Relaxed structures: amorphous Al46Zr30Si15Hf9 oxide

A learned potential made each cell by melting and quenching, and DFT then relaxed it at 0 K.

A cell of the glass, with its volume free (Al16Hf3O62Si5Zr11), relaxed in r2SCAN+rVV10:
97
Lattice="10.5577 0 0 0 10.5577 0 0 0 10.5577" pbc="T T T"
O 6.935 8.823 0.05
Zr 0.943 5.535 0.12
O 6.724 1.295 0.228
O 8.021 4.486 0.247
O 9.89 9.918 0.308
O 5.517 3.75 0.376
O 0.994 1.658 0.645
Si 10.085 2.402 0.812
O 2.978 5.677 0.87
Si 5.786 8.113 0.911
O 2.215 8.225 1.138
O 10.447 3.972 1.213
O 9 7.245 1.168
Al 5.253 2.243 1.303
Zr 1.31 10.052 1.264
O 6.145 6.605 1.403
Al 9.085 8.91 1.531
Zr 4.704 4.987 1.633
Al 7.709 0.959 1.708
Zr 7.979 5.72 1.773
O 9.24 1.718 1.989
O 2.835 0.349 2.131
O 0.855 6.02 2.227
Al 2.436 6.801 2.183
O 5.315 8.963 2.262
O 7.871 9.874 2.426
O 4.16 3.119 2.548
O 6.529 1.839 2.66
O 10.501 9.045 2.721
Al 0.126 4.579 3.048
O 6.326 4.785 3.012
O 3.704 6.245 3.288
Hf 3.894 9.907 3.429
O 0.855 3.018 3.475
O 8.941 4.927 3.504
O 7.856 7.24 3.57
O 2.216 8.995 3.96
O 4.813 0.902 4.139
Zr 6.895 8.874 4.051
Al 3.873 2.542 4.237
Si 0.653 9.335 4.178
O 0.28 0.361 4.387
Al 6.48 1.583 4.468
Si 0.996 1.808 4.536
Zr 7.094 4.421 4.73
O 0.481 5.416 4.714
O 2.54 1.51 4.782
Al 3.851 5.681 4.942
O 4.96 8.72 4.917
Zr 9.354 6.759 5.044
O 7.997 2.591 5.057
O 3.066 4.076 5.101
O 7.07 0.101 5.175
O 5.478 2.928 5.269
O 0.262 8.304 5.347
Al 1.326 4.214 5.624
O 8.173 8.516 5.675
O 0.354 2.679 5.841
O 5.396 5.401 5.815
O 3.044 6.865 5.935
O 7.821 5.825 5.982
Al 9.205 2.35 6.391
Al 4.185 8.176 6.415
Al 8.053 10.06 6.499
O 9.313 0.656 6.809
O 10.032 6.577 6.973
Hf 1.379 7.28 7.127
O 1.505 4.962 7.205
Hf 5.029 3.634 7.271
Al 6.621 6.279 7.289
O 2.851 8.832 7.409
O 5.512 7.713 7.474
O 8.7 3.295 7.716
O 3.12 2.786 7.862
O 6.491 4.69 8.1
O 3.937 5.087 8.2
O 7.676 9.951 8.215
O 5.918 2.144 8.335
Si 2.549 4.315 8.265
O 10.371 8.69 8.331
O 0.853 1.082 8.402
O 7.637 7.233 8.462
Al 9.366 7.182 8.503
Zr 9.823 0.023 8.828
Al 6.524 8.694 8.806
O 1.95 6.938 9.042
O 5.036 9.837 8.966
Zr 7.575 3.281 9.333
Al 5.518 0.861 9.511
Zr 3.175 8.562 9.457
Zr 2.272 1.72 9.584
O 10.051 6.048 9.602
O 1.789 3.906 9.652
O 9.275 2.066 9.982
O 2.211 10.206 10.009
O 4.615 7.718 10.449
O 4.175 1.501 10.516

A cell of the glass, with its volume free (Al16Hf3O62Si6Zr10), relaxed in r2SCAN+rVV10:
97
Lattice="10.5001 0 0 0 10.5001 0 0 0 10.5001" pbc="T T T"
O 10.263 9.758 0.435
O 2.108 0.454 0.462
O 5.487 8.105 0.454
O 5.35 2.752 0.69
O 6.329 5.437 0.7
O 9.422 1.995 0.779
Si 5.874 1.234 0.934
Zr 9.874 4.462 1.064
O 3.632 6.088 1.29
O 1.275 4.854 1.419
O 2.636 8.465 1.373
Al 1.049 9.214 1.504
Zr 7.063 7.474 1.565
Zr 3.554 4.024 1.656
O 4.647 0.494 1.773
O 8.871 6.337 1.799
O 7.84 3.719 1.998
O 7.048 1.12 2.071
Si 6.542 4.631 2.13
O 0.454 7.695 2.102
Al 2.869 0.594 2.267
Al 8.627 2.137 2.389
O 2.62 2.364 2.464
Zr 2.14 6.648 2.636
O 10.114 3.254 2.824
O 1.243 10.415 2.803
O 5.262 3.935 2.9
O 6.913 8.797 3.005
O 6.684 5.953 3.11
Al 9.774 7.056 3.246
O 2.888 4.849 3.436
Zr 5.858 0.018 3.548
Zr 1.344 3.522 3.823
O 0.458 5.835 3.848
O 3.796 10.123 3.868
O 9.605 8.749 4.001
O 8.704 1.397 4.05
O 2.597 7.752 4.216
Hf 0.038 0.092 4.529
O 5.877 1.82 4.494
Al 5.152 3.497 4.728
Al 7.222 5.666 4.796
O 8.842 6.427 4.816
O 0.991 1.819 5.027
O 7.066 3.931 4.975
Si 3.05 9.081 4.958
Al 7.496 2.19 5.206
O 3.437 2.944 5.173
Zr 8.099 8.553 5.437
O 6.482 9.852 5.404
Al 10.457 5.64 5.617
O 6.518 7.038 5.628
O 1.82 9.966 5.583
O 1.299 4.438 5.68
O 4.79 4.955 5.842
O 4.146 8.578 6.1
O 9.4 10.276 6.111
Al 3.044 4.465 6.187
Zr 2.51 1.483 6.517
O 4.214 0.668 6.671
Al 5.302 9.851 6.72
O 7.495 1.607 6.806
O 0.407 6.947 6.795
O 2.948 6.142 6.941
O 9.453 4.802 6.951
Zr 5.059 6.781 7.013
O 8.512 8.12 7.221
Al 8.86 0.813 7.419
O 2.732 3.305 7.591
Si 1.635 6.608 7.808
O 5.907 8.859 8.003
O 9.903 2.096 8.07
Hf 8.957 6.457 8.138
O 6.988 6.258 8.238
O 1.746 0.531 8.445
Al 10.015 3.843 8.392
O 1.067 5.228 8.54
O 5.943 3.806 8.684
O 9.162 10.342 8.889
O 4.637 6.335 9.012
O 2.108 7.6 8.961
Al 2.109 3.933 9.096
O 3.925 1.509 9.264
Al 6.087 5.338 9.406
Si 2.97 0.29 9.531
Al 4.778 2.929 9.492
O 9.859 7.606 9.5
O 9.107 4.774 9.63
O 3.925 9.489 9.579
Al 5.985 9.307 9.705
O 0.723 3.161 9.812
Zr 0.092 1.18 9.905
Si 9.237 9.023 9.876
O 6.29 0.478 10.102
O 3.472 4.017 10.107
Hf 3.589 7.553 10.335
O 7.744 8.735 10.448

A cell of the glass, with its volume free (Al16Hf3O62Si5Zr11), relaxed in r2SCAN+rVV10:
97
Lattice="10.4621 0 0 0 10.4621 0 0 0 10.4621" pbc="T T T"
O 7.277 6.662 0.088
O 5.753 0.166 0.218
Si 6.778 5.102 0.206
O 3.341 6.506 0.16
Si 6.875 1.395 0.367
Zr 3.634 4.304 0.377
Al 0.653 9.11 0.382
O 8.405 0.838 0.471
Hf 6.223 8.401 0.508
O 1.883 3.368 0.646
Zr 3.712 0.589 0.731
O 8.107 4.469 0.907
O 9.765 7.911 0.856
O 4.177 8.929 1.133
O 5.453 4.893 1.159
Hf 9.426 6.002 1.242
O 10.259 2.523 1.423
Si 3.172 7.648 1.388
O 1.764 8.364 1.48
Si 9.456 1.13 1.647
O 6.699 2.321 1.65
O 10.305 10.216 1.733
O 7.362 9.076 2.017
O 5.646 7.197 2.161
O 0.649 5.462 2.257
O 3.625 0.865 2.605
O 3.421 4.057 2.589
O 3.17 6.635 2.657
Zr 1.465 3.664 2.75
O 8.534 6.692 2.913
Hf 9.283 8.75 2.943
O 8.825 1.435 3.11
Al 7.529 2.927 3.157
Zr 5.009 5.491 3.188
Al 6.417 8.254 3.421
O 6.68 4.479 3.55
Al 1.68 6.579 3.683
O 0.378 7.769 3.802
Al 3.98 0.049 4.108
O 8.938 4.026 4.091
O 0.719 2.473 4.189
O 4.999 9.095 4.163
Al 7.928 5.663 4.275
O 6.824 1.903 4.364
O 7.819 8.923 4.387
O 10.265 10.059 4.423
Al 9.922 1.281 4.52
O 6.283 6.77 4.542
O 1.489 5.005 4.613
O 2.622 7.817 4.765
Al 1.255 9.052 4.829
O 2.412 0.04 4.984
O 4.064 5.572 5.115
O 4.676 1.093 5.402
Zr 10.289 4.083 5.639
O 9.112 6.098 5.607
Si 6.2 1.611 5.742
Zr 4.433 7.553 5.699
Al 7.502 9.224 6.033
O 9.368 1.964 6.069
Zr 2.866 1.482 6.519
O 0.857 8.387 6.465
O 6.944 0.376 6.616
O 1.544 3.062 6.605
O 4.053 3.222 6.63
Zr 2.807 4.828 6.608
Al 9.899 7.332 6.627
O 6.101 8.412 6.698
O 6.557 2.79 6.848
O 8.868 8.822 6.968
O 3.688 9.161 7.048
O 0.772 5.547 7.103
O 3.553 6.585 7.425
O 1.572 0.342 7.646
O 9.093 4.134 7.589
Al 1.994 9.064 7.585
Zr 8.415 2.33 7.785
O 4.328 1.059 8.108
Zr 5.457 9.727 8.111
Zr 5.086 3.036 8.443
Al 10.066 5.379 8.408
O 9.486 6.997 8.411
O 3.44 4.341 8.809
Al 8.857 8.629 8.756
Al 3.418 7.283 9.029
Al 0.692 0.626 9.102
O 10.243 2.125 9.099
O 1.976 8.283 9.135
O 7.269 9.138 9.235
O 6.926 1.959 9.266
O 6.254 4.523 9.25
O 4.882 8.226 9.287
O 10.15 9.679 9.368
O 10.383 4.899 10.027
O 1.798 0.312 10.442
O 4.379 2.432 10.421
Al 0.304 3.237 10.373

A cell of the glass, with its volume free (Al16Hf4O62Si5Zr10), relaxed in r2SCAN+rVV10:
97
Lattice="10.3985 0 0 0 10.3985 0 0 0 10.3985" pbc="T T T"
O 6.326 4.708 0.045
O 1.788 9.518 0.071
O 5.988 0.602 0.256
Zr 8.404 4.445 0.324
O 9.845 0.285 0.387
Hf 5.757 2.69 0.468
Al 0.971 8.035 0.531
O 9.934 3.012 0.803
O 1.936 3.778 0.995
O 9.702 7.859 1.208
O 4.074 9.314 1.245
Zr 2.888 0.669 1.405
O 5.79 6.831 1.409
Zr 6.113 9.217 1.371
O 4.322 1.876 1.663
O 9.825 5.255 1.737
O 3.48 5.671 1.726
Hf 9.216 1.272 1.873
O 7.549 2.996 1.879
O 1.065 1.627 2.221
O 7.644 0 2.301
Si 4.961 5.759 2.328
O 1.397 7.78 2.324
O 5.427 4.177 2.503
Hf 0.763 3.817 2.625
Al 10.259 6.758 2.574
Si 6.915 3.818 3.149
O 7.484 5.312 3.272
O 2.746 0.143 3.384
O 6.267 8.659 3.375
O 9.858 0.005 3.453
O 1.053 5.577 3.602
O 9.788 2.822 3.817
O 4.603 6.359 3.81
Zr 2.427 7.052 3.849
O 9.175 7.394 3.789
Zr 8.199 9.333 4.019
Zr 1.009 1.12 4.225
O 7.126 2.93 4.43
O 2.055 2.97 4.418
Al 8.23 6.162 4.557
Al 5.372 7.736 4.583
O 3.834 8.607 4.675
Si 3.461 10.189 4.827
O 4.767 0.612 5.181
O 7.099 7.351 5.305
O 7.544 0.27 5.352
O 1.435 7.669 5.361
Al 9.247 3.172 5.558
O 2.12 0.127 5.696
O 8.732 4.996 5.736
O 4.733 3.405 5.771
Zr 6.066 1.993 5.932
Al 3.017 3.411 5.867
O 10.082 1.286 5.955
O 9.416 8.956 6.158
O 5.022 6.98 6.384
Al 8.816 0.149 6.572
O 0.375 3.51 6.569
O 2.696 5.115 6.641
O 8.012 2.7 6.799
Si 6.538 7.398 6.869
Hf 0.672 8.297 7.114
Al 0.922 1.657 7.227
O 2.628 2.273 7.27
O 6.534 8.904 7.32
Al 1.07 4.87 7.398
O 10.395 6.277 7.393
Al 3.682 6.426 7.368
Al 8.792 5.464 7.471
O 7.273 6.321 7.773
O 2.671 7.819 7.783
O 5.516 1.558 7.901
O 0.855 10.258 7.889
O 8.208 0.558 8.158
Al 8.574 2.385 8.468
Al 3.744 1.723 8.586
O 10.374 2.037 8.756
O 8.978 4.295 8.759
Zr 6.372 10.265 8.813
O 3.967 10.332 8.901
O 1.482 4.387 9.037
O 4.44 6.145 8.998
O 10.144 8.166 9.244
Al 0.691 0.307 9.58
O 4.193 3.176 9.628
Zr 3.532 8.514 9.609
O 5.563 8.263 9.752
O 2.067 1.544 9.931
O 7.585 2.537 9.893
Al 6.12 6.453 9.999
Al 0.942 2.982 10.053
Zr 3.04 5.028 10.25
O 8.003 6.553 10.169
O 2.154 6.923 10.244
Si 8.842 7.97 10.216
O 7.725 9.108 10.273

A cell of the glass, with its volume free (Al16Hf3O62Si5Zr11), relaxed in r2SCAN+rVV10:
97
Lattice="10.337 0 0 0 10.337 0 0 0 10.337" pbc="T T T"
Hf 5.455 4.159 0.114
O 3.377 4.203 0.293
O 3.894 0.1 0.369
O 7.522 4.269 0.391
O 9.735 7.51 0.363
Al 2.171 0.383 0.537
O 6.278 9.881 0.485
O 7.345 6.931 0.967
O 4.449 7.655 1.032
O 5.474 2.294 1.229
Zr 9.043 5.731 1.164
O 9.115 2.084 1.351
O 0.912 5.022 1.447
Zr 3.041 6.107 1.372
O 8.624 9.618 1.373
O 5.031 5.285 1.739
Zr 0.068 8.621 1.976
O 1.464 0.101 2.148
Al 7.076 10.091 2.066
Hf 5.954 6.938 2.391
O 1.941 7.622 2.419
Si 5.247 2.119 2.838
Si 9.641 2.579 2.787
O 9.227 4.208 2.834
O 9.633 6.766 2.813
O 0.942 2.676 2.917
O 6.518 8.749 3.015
Al 1.126 4.434 3.109
O 2.829 4.838 3.098
O 6.168 0.835 3.205
O 3.645 2.059 3.277
Al 2.406 0.768 3.485
O 7.225 5.905 3.659
O 5.519 3.441 3.756
O 3.509 9.711 3.771
Al 2.785 8.083 3.899
O 9.502 9.303 3.855
O 9.107 1.711 4.03
O 4.465 7.325 4.052
Al 3.693 3.821 4.221
Al 9.143 5.557 4.183
O 0.521 4.96 4.683
Zr 5.423 9.414 4.672
O 1.585 0.653 5.01
Si 8.76 8.541 5.109
Zr 6.413 4.826 5.165
O 4.391 5.072 5.316
O 9.184 6.978 5.342
O 1.878 7.564 5.301
O 8.36 4.316 5.371
Zr 10.092 0.685 5.475
O 7.288 9.014 5.481
O 2.665 3.524 5.638
Al 4.239 6.768 5.915
O 5.109 0.618 5.972
Al 1.127 4.192 6.226
O 4.304 8.548 6.215
O 9.858 9.078 6.247
Al 0.436 7.37 6.292
O 0.176 2.651 6.397
O 6.047 6.457 6.43
Al 8.806 3.085 6.505
O 8.137 1.483 6.608
O 5.809 3.318 6.581
O 0.089 5.597 7.131
O 3.265 6.085 7.296
Zr 3.567 10.132 7.314
Zr 6.273 1.533 7.396
Zr 3.945 3.914 7.414
O 3.162 1.783 7.466
O 1.24 0.162 7.807
O 1.878 3.853 8.035
O 8.369 3.978 7.964
O 0.987 7.905 7.979
Al 1.502 1.937 8.215
Si 9.231 5.36 8.246
Al 6.374 6.581 8.154
O 8.169 6.57 8.428
O 5.164 0.135 8.514
Al 2.536 7.121 8.518
Si 0.477 9.328 8.71
O 5.393 5.25 8.772
O 3.442 8.594 8.799
O 9.216 9.465 8.782
O 10.295 2.416 9.029
O 4.986 2.686 9.022
O 6.125 8.033 9.093
O 7.144 1.519 9.361
O 9.882 4.941 9.688
Hf 8.579 2.721 9.883
O 2.151 6.206 9.906
O 2.054 1.925 10.038
Zr 7.954 8.539 10.02
Al 5.336 1.115 10.102
Zr 1.485 3.947 10.094
Al 4.758 8.883 10.06
O 1.091 9.46 10.216

A cell of the glass, with its volume free (Al16Hf3O62Si6Zr10), relaxed in r2SCAN+rVV10:
97
Lattice="10.4951 0 0 0 10.4951 0 0 0 10.4951" pbc="T T T"
O 8.108 0.427 0.07
Si 6.56 0.847 0.09
O 0.075 1.115 0.22
Al 10.472 3.778 0.251
O 6.626 2.405 0.599
O 7.288 5.143 0.667
Zr 2.049 1.289 0.849
O 1.908 9.585 0.886
O 2.572 5.333 1.005
O 5.682 0.044 1.154
Al 9.364 0.285 1.257
O 6.174 7.99 1.423
O 4.667 3.939 1.502
O 9.888 9.186 1.457
Al 0.916 5.636 1.743
O 10.335 4.045 1.987
Si 0.868 8.883 2.018
Al 6.056 3.039 2.168
Si 7.406 5.43 2.231
O 0.936 7.311 2.208
O 3.45 0.581 2.457
Si 5.052 0.377 2.567
Zr 3.753 5.487 2.633
O 3.766 7.406 2.597
O 1.455 2.053 2.682
O 8.729 6.281 2.674
O 9.392 1.092 2.811
O 7.284 3.98 2.99
O 6.059 6.106 2.984
Al 5.396 7.924 2.988
Al 10.261 2.646 3.073
O 5.719 1.69 3.227
O 1.183 9.858 3.333
O 1.793 5.193 3.392
O 5.433 9.691 3.633
Al 2.253 0.843 3.811
Si 9.114 6.914 4.121
O 9.356 8.487 4.136
O 4.467 4.383 4.301
O 9.689 2.927 4.706
Zr 9.895 10.315 4.652
Si 1.417 5.558 4.937
O 10.312 6.03 4.895
O 5.106 7.459 4.869
O 3.481 1.526 5.037
O 1.035 1.226 5.145
Zr 5.971 5.613 5.076
O 7.865 6.582 5.109
O 8.309 0.632 5.527
O 2.346 6.718 5.509
O 3.312 9.603 5.482
Zr 5.208 0.224 5.569
O 1.689 4.114 5.738
Al 3.612 7.882 5.719
Zr 3.957 3.317 6.038
O 7.243 4.385 5.988
O 5.744 2.128 6.145
Hf 7.958 2.564 6.108
Al 0.378 2.896 6.072
O 0.576 9.456 6.256
O 4.722 5.174 6.74
O 6.293 9.576 6.836
Zr 2.139 0.443 6.857
Zr 8.825 5.692 6.898
O 9.59 3.789 6.966
O 8.744 7.809 7.224
O 4.11 7.781 7.444
O 0.439 1.702 7.483
O 4.139 0.18 7.57
O 3.119 2.37 7.603
O 0.188 6.344 7.666
Hf 0.073 8.487 7.882
Al 7.651 9.001 7.856
O 7.807 2.202 8.074
Al 4.191 6.136 8.14
Al 5.048 9.238 8.267
O 7.65 5.436 8.409
O 9.121 9.918 8.392
O 1.673 10.014 8.611
Al 4.519 1.679 8.65
O 2.709 5.251 8.674
Zr 9.503 1.403 8.882
O 5.216 3.376 8.977
O 6.5 8.387 9.026
Al 1.167 5.998 9.079
O 5.885 0.615 9.151
O 1.374 7.694 9.375
Hf 7.164 3.947 9.549
O 4.938 6.085 9.741
O 4.163 8.807 9.821
Al 2.445 8.959 9.834
O 9.086 3.197 9.928
Zr 3.545 4.012 10.211
O 3.657 1.764 10.25
O 1.607 3.135 10.431
Al 5.554 7.667 10.369
O 0.245 5.484 10.471
